Relaxed structures from a DFT study of these cases:
- isopropoxodimethylaluminium adsorbed on bare TiN(100)
- the reaction AlMe2(OiPr) → C5H12AlO* + H* (by C-H scission, with the H going to the surface's N; AlMe2(OiPr) = isopropoxodimethylaluminium) on bare TiN(100)
- the reaction AlMe2(OiPr) → C5H12AlO* + H* (by C-H scission, on the surface's metal atoms; AlMe2(OiPr) = isopropoxodimethylaluminium) on bare TiN(100)
- the reaction AlMe2(OiPr) → AlMe(OiPr)* + Me* (AlMe2(OiPr) = isopropoxodimethylaluminium) on bare TiN(100)
- the reaction AlMe2(OiPr) → AlMe2* + OiPr* (AlMe2(OiPr) = isopropoxodimethylaluminium) on bare TiN(100)

They can include metastable forms and reference structures, such as a clean host or a free molecule. Learned potentials proposed many of the starting structures, and made any amorphous part.

A slab (AlC5H13N52OTi52), relaxed in r2SCAN+rVV10 with the first 52 atoms held:
124
Lattice="10.77 0 0 0 10.77 0 0 0 27.5" pbc="T T F"
N 0 0 6
Ti 2.071 0.414 6
N 4.142 0.828 6
Ti 6.214 1.243 6
N 8.285 1.657 6
Ti 10.356 2.071 6
N 1.657 2.485 6
Ti 3.728 2.9 6
N 5.799 3.314 6
Ti 7.87 3.728 6
N 9.942 4.142 6
Ti 1.243 4.557 6
N 3.314 4.971 6
Ti 5.385 5.385 6
N 7.456 5.799 6
Ti 9.527 6.214 6
N 0.828 6.628 6
Ti 2.9 7.042 6
N 4.971 7.456 6
Ti 7.042 7.87 6
N 9.113 8.285 6
Ti 0.414 8.699 6
N 2.485 9.113 6
Ti 4.557 9.527 6
N 6.628 9.942 6
Ti 8.699 10.356 6
Ti 0 0 8.112
N 2.071 0.414 8.112
Ti 4.142 0.828 8.112
N 6.214 1.243 8.112
Ti 8.285 1.657 8.112
N 10.356 2.071 8.112
Ti 1.657 2.485 8.112
N 3.728 2.9 8.112
Ti 5.799 3.314 8.112
N 7.87 3.728 8.112
Ti 9.942 4.142 8.112
N 1.243 4.557 8.112
Ti 3.314 4.971 8.112
N 5.385 5.385 8.112
Ti 7.456 5.799 8.112
N 9.527 6.214 8.112
Ti 0.828 6.628 8.112
N 2.9 7.042 8.112
Ti 4.971 7.456 8.112
N 7.042 7.87 8.112
Ti 9.113 8.285 8.112
N 0.414 8.699 8.112
Ti 2.485 9.113 8.112
N 4.557 9.527 8.112
Ti 6.628 9.942 8.112
N 8.699 10.356 8.112
Ti 2.068 0.414 10.224
N 4.145 0.83 10.237
Ti 6.231 1.229 10.235
N 8.286 1.654 10.246
Ti 10.345 2.063 10.228
N 1.656 2.486 10.237
Ti 3.733 2.902 10.219
N 5.802 3.311 10.239
Ti 7.874 3.71 10.234
N 9.942 4.143 10.239
Ti 1.245 4.556 10.219
N 3.315 4.971 10.236
Ti 5.385 5.389 10.219
N 7.457 5.8 10.241
Ti 9.525 6.223 10.233
N 0.828 6.628 10.236
Ti 2.899 7.04 10.218
N 4.973 7.456 10.235
Ti 7.048 7.892 10.229
N 9.109 8.288 10.245
Ti 0.399 8.699 10.223
N 2.487 9.113 10.234
Ti 4.579 9.531 10.232
N 10.765 10.768 10.239
N 6.627 9.943 10.252
Ti 8.681 10.358 10.302
Ti 0.077 0.007 12.229
Ti 4.124 0.845 12.234
Ti 1.659 2.499 12.23
Ti 5.786 3.32 12.23
Ti 9.954 4.162 12.233
Ti 3.314 4.97 12.232
Ti 7.45 5.782 12.231
Ti 0.845 6.628 12.231
Ti 4.97 7.433 12.232
Ti 2.499 9.104 12.222
Ti 8.289 1.726 12.282
Ti 9.13 8.222 12.261
Ti 6.52 9.921 12.344
N 2.073 0.417 12.398
N 6.198 1.26 12.352
N 10.372 2.079 12.368
N 3.727 2.906 12.389
N 7.87 3.738 12.396
N 1.249 4.559 12.387
N 5.382 5.383 12.389
N 9.535 6.21 12.4
N 2.899 7.037 12.388
N 7.038 7.847 12.351
N 0.426 8.697 12.366
N 4.533 9.519 12.374
N 8.712 10.356 12.501
O 6.756 9.957 14.428
Al 8.494 10.388 14.403
H 8.257 2.337 14.583
H 9.451 7.946 14.803
H 4.611 8.284 14.772
H 4.129 10.723 14.751
C 8.686 1.468 15.106
H 9.726 1.733 15.32
C 9.538 8.943 15.264
H 10.61 9.149 15.332
H 5.293 1.111 15.447
H 6.108 7.663 15.515
C 4.841 0.125 15.567
C 5.319 8.413 15.598
C 5.91 9.813 15.56
H 8.15 1.459 16.066
H 9.168 8.807 16.288
H 4.275 0.108 16.501
H 4.771 8.246 16.528
H 6.536 9.945 16.456

A slab (AlC5H13N52OTi52), relaxed in r2SCAN+rVV10 with the first 52 atoms held:
124
Lattice="10.77 0 0 0 10.77 0 0 0 27.5" pbc="T T F"
N 0 0 6
Ti 2.071 0.414 6
N 4.142 0.828 6
Ti 6.214 1.243 6
N 8.285 1.657 6
Ti 10.356 2.071 6
N 1.657 2.485 6
Ti 3.728 2.9 6
N 5.799 3.314 6
Ti 7.87 3.728 6
N 9.942 4.142 6
Ti 1.243 4.557 6
N 3.314 4.971 6
Ti 5.385 5.385 6
N 7.456 5.799 6
Ti 9.527 6.214 6
N 0.828 6.628 6
Ti 2.9 7.042 6
N 4.971 7.456 6
Ti 7.042 7.87 6
N 9.113 8.285 6
Ti 0.414 8.699 6
N 2.485 9.113 6
Ti 4.557 9.527 6
N 6.628 9.942 6
Ti 8.699 10.356 6
Ti 0 0 8.112
N 2.071 0.414 8.112
Ti 4.142 0.828 8.112
N 6.214 1.243 8.112
Ti 8.285 1.657 8.112
N 10.356 2.071 8.112
Ti 1.657 2.485 8.112
N 3.728 2.9 8.112
Ti 5.799 3.314 8.112
N 7.87 3.728 8.112
Ti 9.942 4.142 8.112
N 1.243 4.557 8.112
Ti 3.314 4.971 8.112
N 5.385 5.385 8.112
Ti 7.456 5.799 8.112
N 9.527 6.214 8.112
Ti 0.828 6.628 8.112
N 2.9 7.042 8.112
Ti 4.971 7.456 8.112
N 7.042 7.87 8.112
Ti 9.113 8.285 8.112
N 0.414 8.699 8.112
Ti 2.485 9.113 8.112
N 4.557 9.527 8.112
Ti 6.628 9.942 8.112
N 8.699 10.356 8.112
Ti 2.074 0.41 10.217
N 4.142 0.827 10.235
Ti 6.211 1.244 10.217
N 8.285 1.655 10.237
Ti 10.356 2.076 10.222
N 1.657 2.486 10.237
Ti 3.728 2.898 10.219
N 5.8 3.315 10.237
Ti 7.871 3.743 10.224
N 9.939 4.147 10.24
Ti 1.234 4.568 10.228
N 3.315 4.97 10.238
Ti 5.395 5.387 10.234
N 7.459 5.803 10.246
N 0.825 6.626 10.246
Ti 2.882 7.039 10.234
N 4.971 7.455 10.241
Ti 7.063 7.864 10.229
Ti 0.401 8.681 10.233
N 2.483 9.11 10.24
Ti 4.561 9.527 10.219
N 6.628 9.94 10.234
Ti 8.702 10.333 10.233
N 0.002 10.768 10.239
Ti 9.527 6.232 10.304
N 9.114 8.286 10.25
Ti 0.017 0.019 12.23
Ti 4.141 0.828 12.231
Ti 8.276 1.642 12.227
Ti 1.671 2.484 12.229
Ti 5.799 3.298 12.232
Ti 9.948 4.069 12.23
Ti 3.332 4.959 12.233
Ti 4.953 7.462 12.23
Ti 2.491 9.126 12.23
Ti 6.606 9.945 12.228
Ti 7.395 5.783 12.264
Ti 0.894 6.625 12.281
N 7.019 7.872 12.347
Ti 9.094 8.382 12.341
N 2.076 0.416 12.387
N 6.209 1.243 12.387
N 10.359 2.07 12.397
N 3.73 2.894 12.387
N 7.869 3.715 12.366
N 1.251 4.541 12.363
N 5.381 5.378 12.4
N 2.908 7.042 12.395
N 0.433 8.716 12.354
N 4.555 9.53 12.389
N 8.691 10.377 12.388
N 9.526 6.205 12.51
Al 9.543 6.434 14.421
O 9.139 8.179 14.429
H 1.489 6.62 14.604
H 7.083 5.488 14.797
H 6.702 9.191 14.78
H 9.007 10.123 14.995
C 0.623 6.151 15.098
H 0.875 5.092 15.203
C 8.084 5.374 15.244
H 8.281 4.298 15.267
C 8.775 9.136 15.417
C 7.283 9.068 15.699
H 0.635 6.591 16.103
H 7.017 8.095 16.119
H 7.957 5.701 16.284
H 10.666 8.98 16.444
H 6.985 9.849 16.401
C 9.601 8.932 16.674
H 9.385 7.958 17.123
H 9.369 9.702 17.412

A slab (AlC5H13N52OTi52), relaxed in r2SCAN+rVV10 with the first 52 atoms held:
124
Lattice="10.77 0 0 0 10.77 0 0 0 27.5" pbc="T T F"
N 0 0 6
Ti 2.071 0.414 6
N 4.142 0.828 6
Ti 6.214 1.243 6
N 8.285 1.657 6
Ti 10.356 2.071 6
N 1.657 2.485 6
Ti 3.728 2.9 6
N 5.799 3.314 6
Ti 7.87 3.728 6
N 9.942 4.142 6
Ti 1.243 4.557 6
N 3.314 4.971 6
Ti 5.385 5.385 6
N 7.456 5.799 6
Ti 9.527 6.214 6
N 0.828 6.628 6
Ti 2.9 7.042 6
N 4.971 7.456 6
Ti 7.042 7.87 6
N 9.113 8.285 6
Ti 0.414 8.699 6
N 2.485 9.113 6
Ti 4.557 9.527 6
N 6.628 9.942 6
Ti 8.699 10.356 6
Ti 0 0 8.112
N 2.071 0.414 8.112
Ti 4.142 0.828 8.112
N 6.214 1.243 8.112
Ti 8.285 1.657 8.112
N 10.356 2.071 8.112
Ti 1.657 2.485 8.112
N 3.728 2.9 8.112
Ti 5.799 3.314 8.112
N 7.87 3.728 8.112
Ti 9.942 4.142 8.112
N 1.243 4.557 8.112
Ti 3.314 4.971 8.112
N 5.385 5.385 8.112
Ti 7.456 5.799 8.112
N 9.527 6.214 8.112
Ti 0.828 6.628 8.112
N 2.9 7.042 8.112
Ti 4.971 7.456 8.112
N 7.042 7.87 8.112
Ti 9.113 8.285 8.112
N 0.414 8.699 8.112
Ti 2.485 9.113 8.112
N 4.557 9.527 8.112
Ti 6.628 9.942 8.112
N 8.699 10.356 8.112
Ti 2.071 0.417 10.219
N 4.142 0.827 10.237
Ti 6.213 1.241 10.223
N 8.283 1.659 10.237
Ti 10.357 2.069 10.218
N 1.655 2.486 10.236
Ti 3.725 2.903 10.22
N 5.797 3.315 10.236
Ti 7.866 3.751 10.232
N 9.941 4.144 10.236
Ti 1.241 4.556 10.216
N 3.318 4.973 10.238
Ti 5.398 5.399 10.233
N 7.456 5.799 10.249
Ti 9.508 6.222 10.229
N 0.828 6.628 10.242
Ti 2.915 7.045 10.232
N 4.975 7.457 10.246
N 9.111 8.282 10.246
Ti 0.403 8.697 10.234
N 2.484 9.114 10.238
Ti 4.565 9.518 10.226
N 6.63 9.937 10.24
Ti 8.698 10.341 10.224
N 10.769 10.768 10.236
Ti 7.045 7.852 10.298
Ti 0.001 0.013 12.23
Ti 4.131 0.828 12.23
Ti 8.293 1.671 12.227
Ti 1.658 2.485 12.232
Ti 5.784 3.295 12.23
Ti 9.963 4.141 12.228
Ti 3.307 4.961 12.229
Ti 0.845 6.624 12.232
Ti 2.469 9.124 12.233
Ti 6.62 10.013 12.229
N 5.366 5.373 12.348
Ti 7.471 5.704 12.339
Ti 4.905 7.459 12.273
Ti 9.173 8.301 12.27
N 2.07 0.42 12.387
N 6.21 1.243 12.397
N 10.36 2.072 12.387
N 3.722 2.898 12.388
N 7.876 3.708 12.386
N 1.245 4.553 12.386
N 9.551 6.208 12.354
N 2.893 7.042 12.399
N 0.419 8.706 12.4
N 4.549 9.541 12.366
N 8.701 10.37 12.362
N 7.04 7.878 12.51
O 7.446 5.909 14.427
Al 7.074 7.66 14.424
H 4.398 7.477 14.7
H 9.58 8.569 14.723
H 5.743 3.896 14.789
H 8.222 4.115 14.974
C 5.261 7.974 15.171
C 8.583 8.709 15.171
H 4.999 9.034 15.243
H 8.403 9.788 15.173
C 7.572 4.887 15.407
C 6.218 4.265 15.704
H 5.542 5.005 16.14
H 5.268 7.574 16.194
H 8.714 8.401 16.215
H 6.318 3.426 16.396
H 9.197 5.886 16.416
C 8.233 5.436 16.658
H 7.602 6.198 17.125
H 8.393 4.64 17.387

A slab (AlC5H13N52OTi52), relaxed in r2SCAN+rVV10 with the first 52 atoms held:
124
Lattice="10.77 0 0 0 10.77 0 0 0 27.5" pbc="T T F"
N 0 0 6
Ti 2.071 0.414 6
N 4.142 0.828 6
Ti 6.214 1.243 6
N 8.285 1.657 6
Ti 10.356 2.071 6
N 1.657 2.485 6
Ti 3.728 2.9 6
N 5.799 3.314 6
Ti 7.87 3.728 6
N 9.942 4.142 6
Ti 1.243 4.557 6
N 3.314 4.971 6
Ti 5.385 5.385 6
N 7.456 5.799 6
Ti 9.527 6.214 6
N 0.828 6.628 6
Ti 2.9 7.042 6
N 4.971 7.456 6
Ti 7.042 7.87 6
N 9.113 8.285 6
Ti 0.414 8.699 6
N 2.485 9.113 6
Ti 4.557 9.527 6
N 6.628 9.942 6
Ti 8.699 10.356 6
Ti 0 0 8.112
N 2.071 0.414 8.112
Ti 4.142 0.828 8.112
N 6.214 1.243 8.112
Ti 8.285 1.657 8.112
N 10.356 2.071 8.112
Ti 1.657 2.485 8.112
N 3.728 2.9 8.112
Ti 5.799 3.314 8.112
N 7.87 3.728 8.112
Ti 9.942 4.142 8.112
N 1.243 4.557 8.112
Ti 3.314 4.971 8.112
N 5.385 5.385 8.112
Ti 7.456 5.799 8.112
N 9.527 6.214 8.112
Ti 0.828 6.628 8.112
N 2.9 7.042 8.112
Ti 4.971 7.456 8.112
N 7.042 7.87 8.112
Ti 9.113 8.285 8.112
N 0.414 8.699 8.112
Ti 2.485 9.113 8.112
N 4.557 9.527 8.112
Ti 6.628 9.942 8.112
N 8.699 10.356 8.112
Ti 2.063 0.394 10.232
N 4.14 0.828 10.236
Ti 6.214 1.244 10.219
N 8.285 1.657 10.236
Ti 10.358 2.058 10.236
N 1.656 2.485 10.241
Ti 3.728 2.895 10.219
N 5.798 3.313 10.236
Ti 7.868 3.728 10.219
N 9.941 4.14 10.238
Ti 1.241 4.572 10.234
N 3.312 4.973 10.239
Ti 5.381 5.382 10.22
N 7.457 5.799 10.237
Ti 9.537 6.221 10.225
N 0.827 6.631 10.246
Ti 2.884 7.056 10.233
N 4.968 7.454 10.236
Ti 7.044 7.87 10.224
N 9.117 8.287 10.239
Ti 4.535 9.523 10.231
N 6.627 9.941 10.234
Ti 8.716 10.356 10.224
N 0.004 10.766 10.246
Ti 0.432 8.701 10.301
N 2.487 9.113 10.251
Ti 4.144 0.85 12.232
Ti 8.268 1.659 12.231
Ti 1.663 2.503 12.232
Ti 5.798 3.314 12.232
Ti 9.93 4.126 12.233
Ti 3.326 4.965 12.23
Ti 7.455 5.785 12.23
Ti 4.99 7.439 12.234
Ti 9.037 8.273 12.228
Ti 6.615 9.951 12.222
Ti 10.751 0.061 12.272
Ti 0.825 6.561 12.272
Ti 2.594 9.13 12.343
N 2.076 0.437 12.352
N 6.214 1.247 12.389
N 10.348 2.077 12.399
N 3.731 2.902 12.389
N 7.864 3.726 12.387
N 1.243 4.55 12.399
N 5.385 5.378 12.389
N 9.513 6.206 12.367
N 2.914 7.023 12.351
N 7.041 7.867 12.398
N 4.581 9.534 12.373
N 8.686 10.356 12.365
N 0.402 8.696 12.499
Al 0.609 8.735 14.402
O 2.365 9.086 14.426
H 10.502 0.494 14.68
H 0.767 6.059 14.671
H 4.989 8.3 14.75
H 4.517 10.741 14.782
C 0.319 6.93 15.176
C 10.417 10.286 15.18
H 10.034 6.68 15.322
H 9.346 10.114 15.319
H 3.808 7.143 15.419
H 3.028 0.596 15.537
C 4.269 8.122 15.558
C 3.21 9.214 15.56
C 3.812 10.61 15.61
H 0.793 6.931 16.166
H 0.08 10.461 16.174
H 4.826 8.119 16.497
H 2.583 9.078 16.454
H 4.363 10.763 16.54

A slab (AlC5H13N52OTi52), relaxed in r2SCAN+rVV10 with the first 52 atoms held:
124
Lattice="10.77 0 0 0 10.77 0 0 0 27.5" pbc="T T F"
N 0 0 6
Ti 2.071 0.414 6
N 4.142 0.828 6
Ti 6.214 1.243 6
N 8.285 1.657 6
Ti 10.356 2.071 6
N 1.657 2.485 6
Ti 3.728 2.9 6
N 5.799 3.314 6
Ti 7.87 3.728 6
N 9.942 4.142 6
Ti 1.243 4.557 6
N 3.314 4.971 6
Ti 5.385 5.385 6
N 7.456 5.799 6
Ti 9.527 6.214 6
N 0.828 6.628 6
Ti 2.9 7.042 6
N 4.971 7.456 6
Ti 7.042 7.87 6
N 9.113 8.285 6
Ti 0.414 8.699 6
N 2.485 9.113 6
Ti 4.557 9.527 6
N 6.628 9.942 6
Ti 8.699 10.356 6
Ti 0 0 8.112
N 2.071 0.414 8.112
Ti 4.142 0.828 8.112
N 6.214 1.243 8.112
Ti 8.285 1.657 8.112
N 10.356 2.071 8.112
Ti 1.657 2.485 8.112
N 3.728 2.9 8.112
Ti 5.799 3.314 8.112
N 7.87 3.728 8.112
Ti 9.942 4.142 8.112
N 1.243 4.557 8.112
Ti 3.314 4.971 8.112
N 5.385 5.385 8.112
Ti 7.456 5.799 8.112
N 9.527 6.214 8.112
Ti 0.828 6.628 8.112
N 2.9 7.042 8.112
Ti 4.971 7.456 8.112
N 7.042 7.87 8.112
Ti 9.113 8.285 8.112
N 0.414 8.699 8.112
Ti 2.485 9.113 8.112
N 4.557 9.527 8.112
Ti 6.628 9.942 8.112
N 8.699 10.356 8.112
Ti 2.065 0.412 10.227
N 4.141 0.829 10.238
Ti 6.221 1.227 10.234
N 8.285 1.653 10.239
Ti 10.353 2.062 10.219
N 1.656 2.485 10.236
Ti 3.728 2.903 10.218
N 5.798 3.313 10.238
Ti 7.869 3.724 10.223
N 9.939 4.145 10.234
Ti 1.243 4.559 10.22
N 3.313 4.972 10.235
Ti 5.381 5.391 10.216
N 7.455 5.803 10.241
Ti 9.526 6.235 10.232
N 0.827 6.628 10.229
Ti 2.892 7.04 10.223
N 4.974 7.458 10.24
Ti 7.059 7.893 10.245
Ti 0.39 8.696 10.229
N 2.484 9.113 10.239
Ti 4.578 9.53 10.232
N 6.629 9.942 10.244
N 10.765 10.766 10.243
N 9.112 8.285 10.262
Ti 8.687 10.339 10.3
Ti 0.06 0.02 12.241
Ti 4.119 0.845 12.231
Ti 8.28 1.733 12.232
Ti 1.655 2.501 12.229
Ti 5.786 3.316 12.23
Ti 9.947 4.155 12.223
Ti 3.313 4.97 12.231
Ti 7.441 5.785 12.234
Ti 0.847 6.619 12.236
Ti 4.963 7.437 12.231
Ti 2.499 9.108 12.226
N 0.437 8.702 12.349
Ti 6.552 9.938 12.3
N 2.07 0.421 12.399
N 6.202 1.26 12.371
N 10.358 2.081 12.365
N 3.725 2.905 12.386
N 7.867 3.731 12.399
N 1.245 4.554 12.387
N 5.379 5.383 12.386
N 9.53 6.191 12.374
N 2.903 7.039 12.39
N 7.03 7.853 12.372
Ti 9.154 8.187 12.358
N 4.538 9.524 12.38
N 8.699 10.373 12.493
H 5.735 9.78 14.435
Al 8.536 10.148 14.386
H 0.888 7.097 14.511
O 9.195 8.472 14.495
H 10.243 6.056 14.892
C 6.623 10.155 14.96
H 10.715 0.683 15.09
H 9.304 1.706 15.239
H 6.362 0.39 15.305
C 0.111 6.864 15.251
C 9.653 0.674 15.372
C 10.061 8.101 15.573
H 10.758 8.933 15.754
H 6.678 9.504 15.843
H 0.643 6.526 16.143
H 9.624 0.472 16.45
H 8.509 7.072 16.658
C 9.22 7.886 16.822
H 8.658 8.787 17.072
H 9.851 7.634 17.676

A slab (AlC5H13N52OTi52), relaxed in r2SCAN+rVV10 with the first 52 atoms held:
124
Lattice="10.77 0 0 0 10.77 0 0 0 27.5" pbc="T T F"
N 0 0 6
Ti 2.071 0.414 6
N 4.142 0.828 6
Ti 6.214 1.243 6
N 8.285 1.657 6
Ti 10.356 2.071 6
N 1.657 2.485 6
Ti 3.728 2.9 6
N 5.799 3.314 6
Ti 7.87 3.728 6
N 9.942 4.142 6
Ti 1.243 4.557 6
N 3.314 4.971 6
Ti 5.385 5.385 6
N 7.456 5.799 6
Ti 9.527 6.214 6
N 0.828 6.628 6
Ti 2.9 7.042 6
N 4.971 7.456 6
Ti 7.042 7.87 6
N 9.113 8.285 6
Ti 0.414 8.699 6
N 2.485 9.113 6
Ti 4.557 9.527 6
N 6.628 9.942 6
Ti 8.699 10.356 6
Ti 0 0 8.112
N 2.071 0.414 8.112
Ti 4.142 0.828 8.112
N 6.214 1.243 8.112
Ti 8.285 1.657 8.112
N 10.356 2.071 8.112
Ti 1.657 2.485 8.112
N 3.728 2.9 8.112
Ti 5.799 3.314 8.112
N 7.87 3.728 8.112
Ti 9.942 4.142 8.112
N 1.243 4.557 8.112
Ti 3.314 4.971 8.112
N 5.385 5.385 8.112
Ti 7.456 5.799 8.112
N 9.527 6.214 8.112
Ti 0.828 6.628 8.112
N 2.9 7.042 8.112
Ti 4.971 7.456 8.112
N 7.042 7.87 8.112
Ti 9.113 8.285 8.112
N 0.414 8.699 8.112
Ti 2.485 9.113 8.112
N 4.557 9.527 8.112
Ti 6.628 9.942 8.112
N 8.699 10.356 8.112
Ti 2.055 0.41 10.236
N 4.142 0.831 10.235
Ti 6.223 1.236 10.218
N 8.29 1.651 10.238
Ti 10.36 2.055 10.23
N 1.658 2.494 10.232
Ti 3.73 2.904 10.213
N 5.798 3.313 10.231
Ti 7.866 3.722 10.214
N 9.94 4.142 10.232
Ti 1.243 4.577 10.215
N 3.311 4.974 10.237
Ti 5.376 5.386 10.209
N 7.455 5.796 10.23
Ti 9.55 6.24 10.225
Ti 2.864 7.039 10.23
N 4.966 7.456 10.235
Ti 7.053 7.881 10.218
N 9.113 8.282 10.245
Ti 0.406 8.684 10.23
N 2.487 9.114 10.237
Ti 4.567 9.53 10.237
N 6.636 9.942 10.245
N 0.004 10.763 10.246
N 0.825 6.63 10.265
Ti 8.719 10.337 10.299
Ti 4.137 0.853 12.228
Ti 8.26 1.724 12.231
Ti 1.676 2.524 12.223
Ti 5.786 3.314 12.225
Ti 9.932 4.131 12.221
Ti 3.334 4.977 12.234
Ti 7.429 5.754 12.218
Ti 4.99 7.441 12.224
Ti 2.597 9.125 12.22
Ti 0.059 0.135 12.275
N 9.511 6.183 12.329
Ti 9.002 8.15 12.311
Ti 6.559 9.956 12.266
N 2.092 0.434 12.388
N 6.213 1.256 12.372
N 10.354 2.101 12.387
N 3.733 2.909 12.383
N 7.859 3.724 12.391
N 1.249 4.554 12.401
N 5.376 5.377 12.383
Ti 0.837 6.515 12.441
N 2.905 7.045 12.38
N 7.023 7.845 12.371
N 0.455 8.759 12.371
N 4.568 9.533 12.412
N 8.706 10.354 12.494
H 0.384 8.508 13.366
O 9.269 8.331 14.35
Al 8.885 10.085 14.397
H 0.695 0.296 14.536
H 8.894 5.614 14.742
C 0.54 6.924 14.658
H 6.262 9.984 14.789
H 1.358 7.578 14.997
C 10.501 0.268 15.069
H 0.764 5.938 15.084
C 9.982 7.41 15.242
H 10.28 1.306 15.332
C 7.145 10.444 15.263
H 6.912 0.738 15.364
C 9.033 6.28 15.599
H 8.06 6.673 15.902
H 10.749 10.514 16.002
H 10.16 7.999 16.153
H 7.159 10.018 16.273
H 9.444 5.69 16.42

A slab (AlC5H13N52OTi52), relaxed in r2SCAN+rVV10 with the first 52 atoms held:
124
Lattice="10.77 0 0 0 10.77 0 0 0 27.5" pbc="T T F"
N 0 0 6
Ti 2.071 0.414 6
N 4.142 0.828 6
Ti 6.214 1.243 6
N 8.285 1.657 6
Ti 10.356 2.071 6
N 1.657 2.485 6
Ti 3.728 2.9 6
N 5.799 3.314 6
Ti 7.87 3.728 6
N 9.942 4.142 6
Ti 1.243 4.557 6
N 3.314 4.971 6
Ti 5.385 5.385 6
N 7.456 5.799 6
Ti 9.527 6.214 6
N 0.828 6.628 6
Ti 2.9 7.042 6
N 4.971 7.456 6
Ti 7.042 7.87 6
N 9.113 8.285 6
Ti 0.414 8.699 6
N 2.485 9.113 6
Ti 4.557 9.527 6
N 6.628 9.942 6
Ti 8.699 10.356 6
Ti 0 0 8.112
N 2.071 0.414 8.112
Ti 4.142 0.828 8.112
N 6.214 1.243 8.112
Ti 8.285 1.657 8.112
N 10.356 2.071 8.112
Ti 1.657 2.485 8.112
N 3.728 2.9 8.112
Ti 5.799 3.314 8.112
N 7.87 3.728 8.112
Ti 9.942 4.142 8.112
N 1.243 4.557 8.112
Ti 3.314 4.971 8.112
N 5.385 5.385 8.112
Ti 7.456 5.799 8.112
N 9.527 6.214 8.112
Ti 0.828 6.628 8.112
N 2.9 7.042 8.112
Ti 4.971 7.456 8.112
N 7.042 7.87 8.112
Ti 9.113 8.285 8.112
N 0.414 8.699 8.112
Ti 2.485 9.113 8.112
N 4.557 9.527 8.112
Ti 6.628 9.942 8.112
N 8.699 10.356 8.112
Ti 2.099 0.421 10.215
N 4.143 0.828 10.244
Ti 6.188 1.234 10.229
N 8.285 1.652 10.247
Ti 10.365 2.051 10.223
N 1.661 2.488 10.243
Ti 3.736 2.871 10.224
N 5.8 3.312 10.24
Ti 7.872 3.718 10.231
N 9.945 4.142 10.235
Ti 1.25 4.557 10.221
N 3.316 4.966 10.238
Ti 5.382 5.38 10.22
N 7.455 5.796 10.237
Ti 9.525 6.236 10.233
N 0.828 6.633 10.238
Ti 2.896 7.046 10.22
N 4.971 7.462 10.238
Ti 7.056 7.878 10.226
Ti 0.394 8.716 10.236
N 2.484 9.115 10.246
Ti 4.552 9.558 10.22
N 6.633 9.943 10.249
N 0.004 0 10.262
N 9.113 8.287 10.256
Ti 8.719 10.349 10.3
Ti 8.276 1.728 12.242
Ti 1.669 2.507 12.241
Ti 5.785 3.313 12.237
Ti 9.955 4.152 12.224
Ti 3.313 4.983 12.23
Ti 7.441 5.776 12.234
Ti 0.845 6.634 12.235
Ti 4.971 7.441 12.224
Ti 2.51 9.106 12.241
Ti 6.572 9.942 12.241
Ti 0.095 0.034 12.327
Ti 9.103 8.181 12.348
N 0.438 8.69 12.345
N 2.079 0.421 12.366
N 6.22 1.25 12.358
N 10.366 2.093 12.364
N 3.729 2.915 12.363
N 7.869 3.731 12.401
N 1.251 4.559 12.385
N 5.38 5.384 12.388
N 9.532 6.195 12.382
N 2.903 7.044 12.39
N 7.022 7.858 12.352
N 4.562 9.518 12.365
N 8.67 10.358 12.432
Ti 4.139 0.843 12.525
Al 9.174 10.317 14.311
O 9.036 8.524 14.439
C 4.099 0.866 14.681
H 8.344 5.897 14.794
H 0.001 6.404 14.776
H 3.109 1.166 15.042
H 4.839 1.558 15.098
H 7.804 1.608 15.066
H 4.312 10.642 15.092
C 7.914 0.577 15.432
H 6.904 0.156 15.475
H 7.186 7.031 15.537
H 0.617 7.932 15.462
C 8.186 6.602 15.619
C 10.655 7.132 15.588
C 9.242 7.693 15.581
H 8.277 0.669 16.46
H 8.248 6.034 16.55
H 0.091 6.61 16.525
H 9.115 8.327 16.47
